Relaxed structures from a DFT study of SiH3 adsorbed on Si-terminated MnP-type RhSi(011) (axes b < a < c)

They can include metastable forms and reference structures, such as a clean host or a free molecule. Learned potentials proposed many of the starting structures, and made any amorphous part.

A slab (H3Rh48Si49), relaxed in rev-vdW-DF2 with the first 48 atoms held:
100
Lattice="13.2151 0 0 -5.5688 11.9845 0 0 0 22.5" pbc="T T F"
Si 12.645 1.027 6
Si 5.431 1.414 6
Si 7.949 4.023 6
Si 0.735 4.41 6
Si 3.253 7.019 6
Si 9.255 7.406 6
Si -1.443 10.016 6
Si 4.559 10.403 6
Rh 10.353 0.718 6.726
Rh 1.421 2.201 6.726
Rh 5.657 3.714 6.726
Rh 9.94 5.197 6.726
Rh 0.961 6.71 6.726
Rh 5.244 8.194 6.726
Rh -3.735 9.707 6.726
Rh 0.548 11.19 6.726
Rh 3.475 0.243 6.992
Rh 7.711 1.756 6.992
Rh -1.221 3.239 6.992
Rh 3.015 4.752 6.992
Rh 7.298 6.235 6.992
Rh -1.681 7.748 6.992
Rh 2.602 9.231 6.992
Rh 6.838 10.744 6.992
Si 3.701 2.543 7.718
Si 9.702 2.93 7.718
Si -0.995 5.539 7.718
Si 5.006 5.926 7.718
Si 7.524 8.535 7.718
Si 0.31 8.922 7.718
Si 2.828 11.531 7.718
Si -4.386 11.918 7.718
Si 0.161 2.173 8.795
Si 6.162 2.559 8.795
Si 8.68 5.169 8.795
Si 1.466 5.556 8.795
Si 3.984 8.165 8.795
Si -3.23 8.552 8.795
Si -0.712 11.161 8.795
Si 5.289 11.548 8.795
Rh 6.848 0.35 9.521
Rh 11.084 1.863 9.521
Rh 2.152 3.346 9.521
Rh 6.388 4.859 9.521
Rh -2.544 6.343 9.521
Rh 1.692 7.856 9.521
Rh 5.975 9.339 9.521
Rh -3.004 10.852 9.521
Rh 4.224 1.397 9.737
Rh 8.441 2.916 9.73
Rh -0.469 4.396 9.74
Rh 3.743 5.905 9.724
Rh 8.035 7.392 9.734
Rh -0.952 8.909 9.724
Rh 7.572 11.907 9.737
Rh 3.342 10.379 9.766
Si 9.124 0.718 10.477
Si 1.934 1.082 10.489
Si 4.435 3.703 10.485
Si 10.448 4.078 10.485
Si -0.272 6.704 10.463
Si 5.711 7.084 10.541
Si 8.256 9.696 10.485
Si 1.039 10.083 10.467
Si 2.346 6.779 11.617
Si 4.785 9.463 11.64
Si 5.632 0.477 11.661
Si 11.727 0.807 11.666
Si 0.939 3.456 11.661
Si 7.021 3.801 11.653
Si 9.427 6.458 11.654
Si -2.36 9.798 11.659
Rh -1.686 7.573 12.249
Rh 3.343 0.175 12.28
Rh 7.722 1.595 12.276
Rh -1.367 3.176 12.273
Rh 3.036 4.592 12.268
Rh 7.12 6.181 12.269
Rh 6.853 10.576 12.285
Rh 2.504 9.112 12.356
Rh 0.739 1.174 12.516
Rh 5.027 2.648 12.512
Rh 9.24 4.17 12.508
Rh 0.332 5.639 12.473
Rh 8.859 8.641 12.505
Rh -0.117 10.148 12.511
Rh 4.151 11.631 12.48
Rh 4.538 7.204 12.774
Si 9.955 1.955 13.036
Si -1.98 5.35 13.039
Si 0.521 7.927 13.011
Si -4.124 10.946 13.044
Si 1.849 11.36 13.044
Si 2.73 2.355 13.062
Si 5.274 4.937 13.059
Si 6.597 8.355 13.08
H 4.173 7.013 14.527
Si 3.099 8.258 14.496
H 1.974 7.525 15.192
H 3.65 9.243 15.477

A slab (H3Rh48Si49), relaxed in rev-vdW-DF2 with the first 48 atoms held:
100
Lattice="13.2151 0 0 -5.5688 11.9845 0 0 0 22.5" pbc="T T F"
Si 12.645 1.027 6
Si 5.431 1.414 6
Si 7.949 4.023 6
Si 0.735 4.41 6
Si 3.253 7.019 6
Si 9.255 7.406 6
Si -1.443 10.016 6
Si 4.559 10.403 6
Rh 10.353 0.718 6.726
Rh 1.421 2.201 6.726
Rh 5.657 3.714 6.726
Rh 9.94 5.197 6.726
Rh 0.961 6.71 6.726
Rh 5.244 8.194 6.726
Rh -3.735 9.707 6.726
Rh 0.548 11.19 6.726
Rh 3.475 0.243 6.992
Rh 7.711 1.756 6.992
Rh -1.221 3.239 6.992
Rh 3.015 4.752 6.992
Rh 7.298 6.235 6.992
Rh -1.681 7.748 6.992
Rh 2.602 9.231 6.992
Rh 6.838 10.744 6.992
Si 3.701 2.543 7.718
Si 9.702 2.93 7.718
Si -0.995 5.539 7.718
Si 5.006 5.926 7.718
Si 7.524 8.535 7.718
Si 0.31 8.922 7.718
Si 2.828 11.531 7.718
Si -4.386 11.918 7.718
Si 0.161 2.173 8.795
Si 6.162 2.559 8.795
Si 8.68 5.169 8.795
Si 1.466 5.556 8.795
Si 3.984 8.165 8.795
Si -3.23 8.552 8.795
Si -0.712 11.161 8.795
Si 5.289 11.548 8.795
Rh 6.848 0.35 9.521
Rh 11.084 1.863 9.521
Rh 2.152 3.346 9.521
Rh 6.388 4.859 9.521
Rh -2.544 6.343 9.521
Rh 1.692 7.856 9.521
Rh 5.975 9.339 9.521
Rh -3.004 10.852 9.521
Rh 4.223 1.397 9.738
Rh -0.482 4.389 9.732
Rh 3.75 5.916 9.733
Rh 8.045 7.387 9.737
Rh -0.947 8.912 9.743
Rh 3.348 10.381 9.73
Rh 7.572 11.899 9.727
Rh 8.446 2.912 9.758
Si 9.139 0.698 10.467
Si 1.928 1.08 10.487
Si 4.424 3.701 10.474
Si 10.428 4.091 10.535
Si -0.268 6.696 10.481
Si 5.755 7.08 10.488
Si 8.255 9.693 10.482
Si 1.06 10.07 10.48
Si 11.737 0.782 11.62
Si 7.016 3.816 11.596
Si 5.613 0.458 11.653
Si 0.922 3.455 11.654
Si 9.44 6.432 11.666
Si 2.319 6.785 11.663
Si 4.749 9.457 11.656
Si -2.382 9.781 11.666
Rh 3.321 0.17 12.277
Rh -1.379 3.173 12.271
Rh 3.019 4.569 12.259
Rh 7.146 6.159 12.285
Rh -1.688 7.557 12.276
Rh 2.448 9.157 12.267
Rh 6.841 10.572 12.267
Rh 7.656 1.61 12.365
Rh 0.723 1.166 12.513
Rh 5.03 2.647 12.506
Rh 0.325 5.632 12.5
Rh 4.544 7.168 12.509
Rh 8.84 8.625 12.495
Rh -0.151 10.153 12.5
Rh 4.128 11.639 12.496
Rh 9.187 4.116 12.722
Si 2.72 2.346 13.047
Si 5.227 4.965 13.012
Si 0.548 7.938 13.036
Si 6.54 8.342 13.048
Si -4.145 10.933 13.048
Si 10.059 1.89 13.051
Si -1.968 5.332 13.064
Si 1.84 11.319 13.071
Si 7.733 2.835 14.415
H 8.601 4.268 14.382
H 6.505 3.445 15.027
H 8.43 2.104 15.528

A slab (H3Rh48Si49), relaxed in rev-vdW-DF2 with the first 48 atoms held:
100
Lattice="13.2151 0 0 -5.5688 11.9845 0 0 0 22.5" pbc="T T F"
Si 12.645 1.027 6
Si 5.431 1.414 6
Si 7.949 4.023 6
Si 0.735 4.41 6
Si 3.253 7.019 6
Si 9.255 7.406 6
Si -1.443 10.016 6
Si 4.559 10.403 6
Rh 10.353 0.718 6.726
Rh 1.421 2.201 6.726
Rh 5.657 3.714 6.726
Rh 9.94 5.197 6.726
Rh 0.961 6.71 6.726
Rh 5.244 8.194 6.726
Rh -3.735 9.707 6.726
Rh 0.548 11.19 6.726
Rh 3.475 0.243 6.992
Rh 7.711 1.756 6.992
Rh -1.221 3.239 6.992
Rh 3.015 4.752 6.992
Rh 7.298 6.235 6.992
Rh -1.681 7.748 6.992
Rh 2.602 9.231 6.992
Rh 6.838 10.744 6.992
Si 3.701 2.543 7.718
Si 9.702 2.93 7.718
Si -0.995 5.539 7.718
Si 5.006 5.926 7.718
Si 7.524 8.535 7.718
Si 0.31 8.922 7.718
Si 2.828 11.531 7.718
Si -4.386 11.918 7.718
Si 0.161 2.173 8.795
Si 6.162 2.559 8.795
Si 8.68 5.169 8.795
Si 1.466 5.556 8.795
Si 3.984 8.165 8.795
Si -3.23 8.552 8.795
Si -0.712 11.161 8.795
Si 5.289 11.548 8.795
Rh 6.848 0.35 9.521
Rh 11.084 1.863 9.521
Rh 2.152 3.346 9.521
Rh 6.388 4.859 9.521
Rh -2.544 6.343 9.521
Rh 1.692 7.856 9.521
Rh 5.975 9.339 9.521
Rh -3.004 10.852 9.521
Rh -0.471 4.386 9.733
Rh 3.742 5.923 9.716
Rh 8.046 7.385 9.718
Rh -0.95 8.917 9.738
Rh 3.348 10.379 9.726
Rh 7.572 11.908 9.736
Rh 4.232 1.423 9.771
Rh 8.437 2.912 9.761
Si 4.436 3.742 10.445
Si 9.142 0.696 10.458
Si 1.93 1.074 10.513
Si 10.454 4.08 10.47
Si -0.271 6.698 10.476
Si 5.758 7.072 10.477
Si 8.248 9.695 10.485
Si 1.063 10.059 10.468
Si 5.578 0.404 11.615
Si 11.708 0.79 11.667
Si 0.929 3.44 11.674
Si 6.933 3.838 11.687
Si 9.425 6.461 11.658
Si 2.311 6.747 11.66
Si 4.741 9.439 11.673
Si -2.405 9.785 11.67
Rh 3.047 4.527 12.21
Rh 7.135 6.166 12.228
Rh 2.44 9.131 12.243
Rh 3.296 0.149 12.319
Rh 7.629 1.579 12.332
Rh -1.386 3.161 12.262
Rh -1.686 7.565 12.259
Rh 6.818 10.563 12.264
Rh 0.712 1.171 12.531
Rh 5.013 2.557 12.526
Rh 9.208 4.148 12.463
Rh 0.317 5.615 12.488
Rh 4.522 7.123 12.456
Rh 8.821 8.63 12.501
Rh -0.162 10.129 12.483
Rh 4.108 11.634 12.492
Si 9.931 1.953 13.013
Si -2.003 5.333 13.023
Si 0.546 7.916 13.034
Si 1.831 11.283 13.05
Si 2.719 2.345 13.111
Si 6.515 8.296 13.059
Si -4.17 10.923 13.066
Si 5.219 4.947 13.316
Si 6.385 1.905 14.339
H 5.397 4.885 14.808
H 5.936 0.692 15.114
H 6.968 2.861 15.335

A slab (H3Rh48Si49), relaxed in rev-vdW-DF2 with the first 48 atoms held:
100
Lattice="13.2151 0 0 -5.5688 11.9845 0 0 0 22.5" pbc="T T F"
Si 12.645 1.027 6
Si 5.431 1.414 6
Si 7.949 4.023 6
Si 0.735 4.41 6
Si 3.253 7.019 6
Si 9.255 7.406 6
Si -1.443 10.016 6
Si 4.559 10.403 6
Rh 10.353 0.718 6.726
Rh 1.421 2.201 6.726
Rh 5.657 3.714 6.726
Rh 9.94 5.197 6.726
Rh 0.961 6.71 6.726
Rh 5.244 8.194 6.726
Rh -3.735 9.707 6.726
Rh 0.548 11.19 6.726
Rh 3.475 0.243 6.992
Rh 7.711 1.756 6.992
Rh -1.221 3.239 6.992
Rh 3.015 4.752 6.992
Rh 7.298 6.235 6.992
Rh -1.681 7.748 6.992
Rh 2.602 9.231 6.992
Rh 6.838 10.744 6.992
Si 3.701 2.543 7.718
Si 9.702 2.93 7.718
Si -0.995 5.539 7.718
Si 5.006 5.926 7.718
Si 7.524 8.535 7.718
Si 0.31 8.922 7.718
Si 2.828 11.531 7.718
Si -4.386 11.918 7.718
Si 0.161 2.173 8.795
Si 6.162 2.559 8.795
Si 8.68 5.169 8.795
Si 1.466 5.556 8.795
Si 3.984 8.165 8.795
Si -3.23 8.552 8.795
Si -0.712 11.161 8.795
Si 5.289 11.548 8.795
Rh 6.848 0.35 9.521
Rh 11.084 1.863 9.521
Rh 2.152 3.346 9.521
Rh 6.388 4.859 9.521
Rh -2.544 6.343 9.521
Rh 1.692 7.856 9.521
Rh 5.975 9.339 9.521
Rh -3.004 10.852 9.521
Rh 4.217 1.39 9.747
Rh 8.442 2.92 9.736
Rh -0.474 4.391 9.731
Rh 3.743 5.916 9.733
Rh 8.046 7.389 9.739
Rh -0.946 8.913 9.738
Rh 3.347 10.384 9.734
Rh 7.568 11.907 9.727
Si 9.124 0.708 10.487
Si 1.916 1.101 10.462
Si 4.413 3.718 10.465
Si 10.451 4.079 10.481
Si -0.266 6.696 10.486
Si 5.751 7.073 10.484
Si 8.247 9.696 10.469
Si 1.057 10.068 10.488
Si 5.647 0.457 11.627
Si 11.702 0.793 11.659
Si 0.932 3.454 11.665
Si 7.014 3.797 11.667
Si 9.44 6.449 11.665
Si 2.312 6.78 11.664
Si 4.728 9.447 11.663
Si -2.379 9.766 11.655
Rh 6.82 10.561 12.246
Rh 3.365 0.142 12.322
Rh 7.711 1.585 12.272
Rh -1.368 3.158 12.262
Rh 3.012 4.566 12.27
Rh 7.137 6.156 12.272
Rh -1.681 7.566 12.271
Rh 2.432 9.157 12.271
Rh 5.015 2.627 12.44
Rh 0.733 1.153 12.477
Rh 9.243 4.158 12.502
Rh 0.323 5.63 12.508
Rh 4.536 7.153 12.502
Rh 8.834 8.63 12.491
Rh -0.159 10.161 12.532
Rh 4.14 11.63 12.507
Si 9.942 1.949 13.044
Si -1.979 5.332 13.046
Si 0.542 7.939 13.048
Si 6.525 8.332 13.041
Si -4.184 10.927 13.011
Si 5.237 4.929 13.055
Si 1.844 11.335 13.061
Si 2.695 2.368 13.164
Si 3.798 0.512 14.571
H 2.962 1.944 14.84
H 5.118 0.947 15.129
H -2.522 11.735 15.625
